Relaxed structures from a DFT study of cyclo[CCHCH(O)CHCHCH] adsorbed on Mo(110)

They can include metastable forms and reference structures, such as a clean host or a free molecule. Learned potentials proposed many of the starting structures, and made any amorphous part.

A slab (C6H5Mo64O), relaxed in rev-vdW-DF2 with the first 32 atoms held:
76
Lattice="10.9074 0 0 -3.6358 10.2836 0 0 0 22.5" pbc="T T F"
Mo 0 0 6
Mo 2.727 0 6
Mo 5.454 0 6
Mo 8.181 0 6
Mo -0.909 2.571 6
Mo 1.818 2.571 6
Mo 4.545 2.571 6
Mo 7.272 2.571 6
Mo -1.818 5.142 6
Mo 0.909 5.142 6
Mo 3.636 5.142 6
Mo 6.363 5.142 6
Mo -2.727 7.713 6
Mo 0 7.713 6
Mo 2.727 7.713 6
Mo 5.454 7.713 6
Mo 0.909 1.285 8.226
Mo 3.636 1.285 8.226
Mo 6.363 1.285 8.226
Mo 9.089 1.285 8.226
Mo 0 3.856 8.226
Mo 2.727 3.856 8.226
Mo 5.454 3.856 8.226
Mo 8.181 3.856 8.226
Mo -0.909 6.427 8.226
Mo 1.818 6.427 8.226
Mo 4.545 6.427 8.226
Mo 7.272 6.427 8.226
Mo -1.818 8.998 8.226
Mo 0.909 8.998 8.226
Mo 3.636 8.998 8.226
Mo 6.363 8.998 8.226
Mo 5.464 0.021 10.446
Mo 9.993 2.531 10.433
Mo 9.076 5.11 10.433
Mo 2.726 7.739 10.446
Mo 1.806 2.573 10.467
Mo 4.531 2.574 10.47
Mo 7.266 2.568 10.464
Mo 0.894 5.135 10.452
Mo 6.355 5.142 10.456
Mo 3.61 5.16 10.48
Mo -2.719 7.713 10.46
Mo 0.022 7.725 10.496
Mo 5.466 7.711 10.457
Mo -3.618 10.271 10.463
Mo -0.891 10.271 10.493
Mo 4.55 10.276 10.472
Mo 0.918 1.289 12.6
Mo 3.643 1.328 12.598
Mo 6.366 1.292 12.598
Mo 9.107 1.286 12.589
Mo -0.049 3.84 12.637
Mo 8.159 3.836 12.58
Mo 2.765 3.869 12.633
Mo 5.46 3.859 12.611
Mo -0.988 6.384 12.585
Mo 4.594 6.441 12.602
Mo 7.243 6.426 12.616
Mo 3.649 9.025 12.56
Mo 6.428 8.978 12.61
Mo -1.825 9.025 12.713
Mo 0.947 9.038 12.707
Mo 1.886 6.509 12.759
C 0.247 5.344 14.176
O -0.424 8.851 14.29
C 1.668 5.223 14.54
C -0.61 6.41 14.745
H 2.116 4.229 14.796
C 1.56 7.649 14.812
C 2.324 6.426 14.966
C 0.067 7.695 15.12
H 2.093 8.549 15.151
H -1.452 6.094 15.372
H 3.324 6.414 15.409
H -0.139 8.006 16.16

A slab (C6H5Mo64O), relaxed in rev-vdW-DF2 with the first 32 atoms held:
76
Lattice="10.9074 0 0 -3.6358 10.2836 0 0 0 22.5" pbc="T T F"
Mo 0 0 6
Mo 2.727 0 6
Mo 5.454 0 6
Mo 8.181 0 6
Mo -0.909 2.571 6
Mo 1.818 2.571 6
Mo 4.545 2.571 6
Mo 7.272 2.571 6
Mo -1.818 5.142 6
Mo 0.909 5.142 6
Mo 3.636 5.142 6
Mo 6.363 5.142 6
Mo -2.727 7.713 6
Mo 0 7.713 6
Mo 2.727 7.713 6
Mo 5.454 7.713 6
Mo 0.909 1.285 8.226
Mo 3.636 1.285 8.226
Mo 6.363 1.285 8.226
Mo 9.089 1.285 8.226
Mo 0 3.856 8.226
Mo 2.727 3.856 8.226
Mo 5.454 3.856 8.226
Mo 8.181 3.856 8.226
Mo -0.909 6.427 8.226
Mo 1.818 6.427 8.226
Mo 4.545 6.427 8.226
Mo 7.272 6.427 8.226
Mo -1.818 8.998 8.226
Mo 0.909 8.998 8.226
Mo 3.636 8.998 8.226
Mo 6.363 8.998 8.226
Mo 1.82 2.589 10.448
Mo 6.361 5.141 10.443
Mo 0.921 5.16 10.44
Mo 5.434 7.67 10.416
Mo 2.705 0.012 10.476
Mo 5.458 0 10.454
Mo 10.889 0.003 10.47
Mo -0.881 2.575 10.491
Mo 4.558 2.565 10.457
Mo 7.297 2.567 10.485
Mo -1.804 5.138 10.479
Mo 3.629 5.131 10.469
Mo -0.005 7.712 10.46
Mo 2.721 7.717 10.462
Mo 8.165 7.717 10.469
Mo 4.553 10.268 10.459
Mo 3.688 1.295 12.602
Mo 6.358 1.273 12.61
Mo 5.483 3.843 12.613
Mo 2.713 3.878 12.563
Mo -0.899 6.448 12.597
Mo 1.805 6.428 12.601
Mo 4.562 6.419 12.576
Mo 7.283 6.423 12.611
Mo -1.745 8.985 12.628
Mo 0.923 8.997 12.608
Mo 3.629 8.993 12.595
Mo 6.297 8.967 12.624
Mo 9.062 1.259 12.726
Mo 0.032 3.867 12.666
Mo 8.066 3.929 12.653
Mo 1.022 1.32 12.787
O 9.484 3.204 14.011
C 6.706 10.271 14.244
C -2.765 10.258 14.539
H -2.247 9.284 14.764
C 9.454 0.959 14.884
C 0.628 2.369 14.901
C 1.46 1.198 15.003
C 10.042 2.298 15.145
H 1.092 3.304 15.239
H 2.471 1.234 15.417
H 8.615 0.612 15.492
H 9.715 2.805 16.066

A slab (C6H5Mo64O), relaxed in rev-vdW-DF2 with the first 32 atoms held:
76
Lattice="10.9074 0 0 -3.6358 10.2836 0 0 0 22.5" pbc="T T F"
Mo 0 0 6
Mo 2.727 0 6
Mo 5.454 0 6
Mo 8.181 0 6
Mo -0.909 2.571 6
Mo 1.818 2.571 6
Mo 4.545 2.571 6
Mo 7.272 2.571 6
Mo -1.818 5.142 6
Mo 0.909 5.142 6
Mo 3.636 5.142 6
Mo 6.363 5.142 6
Mo -2.727 7.713 6
Mo 0 7.713 6
Mo 2.727 7.713 6
Mo 5.454 7.713 6
Mo 0.909 1.285 8.226
Mo 3.636 1.285 8.226
Mo 6.363 1.285 8.226
Mo 9.089 1.285 8.226
Mo 0 3.856 8.226
Mo 2.727 3.856 8.226
Mo 5.454 3.856 8.226
Mo 8.181 3.856 8.226
Mo -0.909 6.427 8.226
Mo 1.818 6.427 8.226
Mo 4.545 6.427 8.226
Mo 7.272 6.427 8.226
Mo -1.818 8.998 8.226
Mo 0.909 8.998 8.226
Mo 3.636 8.998 8.226
Mo 6.363 8.998 8.226
Mo 8.182 0.021 10.441
Mo 10.885 0.021 10.421
Mo 4.549 2.561 10.448
Mo 6.376 5.137 10.444
Mo 5.453 7.716 10.437
Mo 1.826 2.569 10.468
Mo 7.268 2.573 10.463
Mo 9.995 2.576 10.461
Mo -1.813 5.128 10.451
Mo 0.901 5.149 10.468
Mo 3.623 5.149 10.474
Mo -2.72 7.704 10.451
Mo 0.026 7.695 10.528
Mo 2.709 7.728 10.5
Mo -0.893 10.268 10.48
Mo 1.823 10.28 10.46
Mo 3.67 1.233 12.61
Mo 0.892 1.302 12.603
Mo 6.342 1.295 12.601
Mo 9.082 1.267 12.58
Mo 2.745 3.798 12.596
Mo 5.473 3.815 12.582
Mo -0.033 3.852 12.585
Mo 8.205 3.871 12.604
Mo 4.658 6.419 12.617
Mo 7.246 6.413 12.569
Mo 3.602 8.984 12.611
Mo 6.364 9.001 12.575
Mo -1.985 9.096 12.589
Mo -0.87 6.433 12.674
Mo 1.879 6.236 12.88
Mo 0.859 9.033 12.919
O -0.852 8.111 13.819
C 3.438 7.487 14.139
C 3.335 6.177 14.737
C 2.59 8.618 14.666
H 4.201 5.525 14.944
C 0.994 6.753 15.041
C 1.294 8.189 15.063
C 2.038 5.785 15.158
H 3.042 9.446 15.231
H 0.008 6.452 15.4
H 1.853 4.805 15.604
H 0.682 8.834 15.704

A slab (C6H5Mo64O), relaxed in rev-vdW-DF2 with the first 32 atoms held:
76
Lattice="10.9074 0 0 -3.6358 10.2836 0 0 0 22.5" pbc="T T F"
Mo 0 0 6
Mo 2.727 0 6
Mo 5.454 0 6
Mo 8.181 0 6
Mo -0.909 2.571 6
Mo 1.818 2.571 6
Mo 4.545 2.571 6
Mo 7.272 2.571 6
Mo -1.818 5.142 6
Mo 0.909 5.142 6
Mo 3.636 5.142 6
Mo 6.363 5.142 6
Mo -2.727 7.713 6
Mo 0 7.713 6
Mo 2.727 7.713 6
Mo 5.454 7.713 6
Mo 0.909 1.285 8.226
Mo 3.636 1.285 8.226
Mo 6.363 1.285 8.226
Mo 9.089 1.285 8.226
Mo 0 3.856 8.226
Mo 2.727 3.856 8.226
Mo 5.454 3.856 8.226
Mo 8.181 3.856 8.226
Mo -0.909 6.427 8.226
Mo 1.818 6.427 8.226
Mo 4.545 6.427 8.226
Mo 7.272 6.427 8.226
Mo -1.818 8.998 8.226
Mo 0.909 8.998 8.226
Mo 3.636 8.998 8.226
Mo 6.363 8.998 8.226
Mo 5.449 0.009 10.447
Mo 1.798 2.566 10.439
Mo 9.976 2.558 10.449
Mo 2.753 7.733 10.433
Mo -0.909 10.276 10.444
Mo 8.184 0.007 10.461
Mo 4.52 2.589 10.474
Mo 7.265 2.578 10.456
Mo -1.806 5.139 10.469
Mo 0.92 5.131 10.506
Mo 6.356 5.141 10.486
Mo 3.631 5.169 10.493
Mo -2.713 7.692 10.469
Mo 0.005 7.697 10.462
Mo 5.47 7.723 10.456
Mo 7.271 10.27 10.463
Mo 0.88 1.211 12.549
Mo 3.64 1.245 12.589
Mo 6.368 1.31 12.589
Mo 9.081 1.292 12.598
Mo -0.07 3.818 12.613
Mo 5.488 3.878 12.643
Mo 8.166 3.861 12.62
Mo 7.299 6.407 12.594
Mo 1.871 6.61 12.644
Mo -1.792 8.961 12.593
Mo 3.681 9.019 12.562
Mo 6.332 8.963 12.604
Mo 0.922 9.066 12.577
Mo 4.475 6.359 12.715
Mo -0.878 6.453 12.717
Mo 2.63 3.686 12.768
C 3.962 4.827 14.213
O 0.63 6.425 14.292
C 1.36 4.119 14.624
C 3.045 5.988 14.551
C 3.739 3.535 14.821
H 0.328 3.784 14.893
C 2.383 3.153 14.996
C 1.604 5.573 14.987
H 4.542 2.844 15.102
H 3.45 6.717 15.273
H 2.122 2.171 15.402
H 1.45 5.781 16.064

A slab (C6H5Mo64O), relaxed in rev-vdW-DF2 with the first 32 atoms held:
76
Lattice="10.9074 0 0 -3.6358 10.2836 0 0 0 22.5" pbc="T T F"
Mo 0 0 6
Mo 2.727 0 6
Mo 5.454 0 6
Mo 8.181 0 6
Mo -0.909 2.571 6
Mo 1.818 2.571 6
Mo 4.545 2.571 6
Mo 7.272 2.571 6
Mo -1.818 5.142 6
Mo 0.909 5.142 6
Mo 3.636 5.142 6
Mo 6.363 5.142 6
Mo -2.727 7.713 6
Mo 0 7.713 6
Mo 2.727 7.713 6
Mo 5.454 7.713 6
Mo 0.909 1.285 8.226
Mo 3.636 1.285 8.226
Mo 6.363 1.285 8.226
Mo 9.089 1.285 8.226
Mo 0 3.856 8.226
Mo 2.727 3.856 8.226
Mo 5.454 3.856 8.226
Mo 8.181 3.856 8.226
Mo -0.909 6.427 8.226
Mo 1.818 6.427 8.226
Mo 4.545 6.427 8.226
Mo 7.272 6.427 8.226
Mo -1.818 8.998 8.226
Mo 0.909 8.998 8.226
Mo 3.636 8.998 8.226
Mo 6.363 8.998 8.226
Mo 5.47 0.027 10.443
Mo 1.825 2.563 10.449
Mo 7.295 2.591 10.449
Mo 0.895 5.125 10.442
Mo 2.727 0.005 10.471
Mo 8.169 0.012 10.478
Mo 10.904 0.003 10.46
Mo -0.905 2.565 10.466
Mo 4.553 2.565 10.482
Mo 3.627 5.15 10.46
Mo 6.361 5.146 10.465
Mo 9.083 5.125 10.453
Mo -2.723 7.716 10.478
Mo -0.004 7.681 10.472
Mo 2.734 7.712 10.474
Mo 5.457 7.719 10.451
Mo 0.885 9.019 12.521
Mo 0.928 1.294 12.583
Mo 9.037 1.285 12.615
Mo 0.001 3.85 12.573
Mo 2.741 3.859 12.615
Mo 5.462 3.891 12.581
Mo 8.21 3.866 12.601
Mo 4.565 6.422 12.62
Mo 7.274 6.435 12.597
Mo 3.63 8.944 12.634
Mo 6.362 9.002 12.601
Mo 6.391 1.291 12.684
Mo 3.654 1.374 12.693
Mo 1.864 6.326 12.738
Mo -0.872 6.5 12.69
Mo -1.891 9 12.667
C -0.407 8.056 14.151
O 5.04 0.936 14.329
C 2.185 8.856 14.473
C -0.192 9.433 14.517
C 0.532 6.968 14.598
C 1.901 7.421 14.772
H 3.221 9.138 14.8
H -1.033 10.079 14.832
C 1.186 9.916 14.975
H 0.182 6.198 15.298
H 2.524 6.896 15.506
H 1.261 10.114 16.064
